Relaxed surfaces of Ni3Al2Mg3 (P4/mmm)

Miller indices refer to the conventional cell with roughly a = 2.9 Å, c = 13.8 Å. A slab's termination, or an adsorbate's site, needn't be the most stable one. Unless it was free, the lattice is the bulk crystal's, which may come from another functional.

A (001) slab with Al2Mg2Ni3 beyond the crystal's formula (Al4Mg5Ni6), relaxed in r2SCAN:
15
Lattice="2.9198 0 0 0 2.9198 0 0 0 36.9797" pbc="T T F"
Mg 1.46 1.46 7.201
Ni 0 0 8.825
Al 1.46 1.46 10.161
Ni 0 0 11.568
Al 1.46 1.46 12.995
Ni 0 0 14.3
Mg 1.46 1.46 15.993
Mg 0 0 18.49
Mg 1.46 1.46 20.986
Ni 0 0 22.679
Al 1.46 1.46 23.985
Ni 0 0 25.412
Al 1.46 1.46 26.819
Ni 0 0 28.154
Mg 1.46 1.46 29.779

A (001) slab with Mg2Ni beyond the crystal's formula (Al2Mg5Ni4), relaxed in r2SCAN:
11
Lattice="2.9198 0 0 0 2.9198 0 0 0 30.9878" pbc="T T F"
Mg 1.46 1.46 7.025
Ni 0 0 8.617
Al 1.46 1.46 9.994
Ni 0 0 11.321
Mg 1.46 1.46 13.002
Mg 0 0 15.494
Mg 1.46 1.46 17.986
Ni 0 0 19.667
Al 1.46 1.46 20.994
Ni 0 0 22.371
Mg 1.46 1.46 23.962

A (001) slab with Mg2 beyond the crystal's formula (Al4Mg8Ni6), relaxed in r2SCAN:
18
Lattice="2.9198 0 0 0 5.8396 0 0 0 33.137" pbc="T T F"
Mg 1.46 2.921 9.34
Mg 0 0.001 9.64
Mg 1.46 1.452 12.151
Mg 1.46 4.388 12.15
Ni 0 0 13.842
Ni 0 2.92 13.835
Al 1.46 1.46 15.15
Al 1.46 4.379 15.151
Ni 0 0.001 16.57
Ni 0 2.919 16.567
Al 1.46 1.46 17.987
Al 1.46 4.38 17.986
Ni 0 0 19.302
Ni 0 2.92 19.296
Mg 1.46 1.468 20.986
Mg 1.46 4.371 20.987
Mg 0 2.919 23.498
Mg 1.46 5.839 23.797

A (001) slab with Mg6 beyond the crystal's formula (Al4Mg12Ni6), relaxed in r2SCAN:
22
Lattice="2.9198 0 0 0 5.8396 0 0 0 33.137" pbc="T T F"
Mg 2.136 1.187 6.9
Mg 0.784 4.106 6.9
Mg 0.542 0.016 9.535
Mg 2.378 2.935 9.535
Mg 1.468 1.461 12.149
Mg 1.451 4.381 12.149
Ni 0.003 0.001 13.844
Ni 2.916 2.92 13.844
Al 1.46 1.46 15.151
Al 1.46 4.38 15.151
Ni 0 0 16.569
Ni 0 2.92 16.569
Al 1.46 1.46 17.986
Al 1.46 4.379 17.986
Ni 2.916 -0.001 19.293
Ni 0.003 2.919 19.293
Mg 1.468 1.459 20.988
Mg 1.451 4.378 20.988
Mg 0.542 2.904 23.602
Mg 2.378 5.824 23.602
Mg 2.136 1.733 26.237
Mg 0.784 4.653 26.237

A (001) slab with Mg10 beyond the crystal's formula (Al4Mg16Ni6), relaxed in r2SCAN:
26
Lattice="2.9198 0 0 0 5.8396 0 0 0 36.5278" pbc="T T F"
Mg 0.714 0.055 6.042
Mg 2.206 2.975 6.042
Mg 2.126 1.187 8.65
Mg 0.794 4.107 8.65
Mg 0.535 0.011 11.249
Mg 2.385 2.931 11.249
Mg 1.465 1.461 13.855
Mg 1.455 4.381 13.855
Ni 0.004 0.001 15.545
Ni 2.916 2.92 15.545
Al 1.46 1.46 16.848
Al 1.46 4.38 16.848
Ni 0 0 18.264
Ni 0 2.92 18.264
Al 1.46 1.46 19.68
Al 1.46 4.379 19.68
Ni 2.916 -0.001 20.982
Ni 0.004 2.919 20.982
Mg 1.465 1.459 22.673
Mg 1.455 4.379 22.673
Mg 0.535 2.909 25.279
Mg 2.385 5.829 25.279
Mg 2.126 1.733 27.878
Mg 0.794 4.653 27.878
Mg 0.714 2.865 30.486
Mg 2.206 5.784 30.486
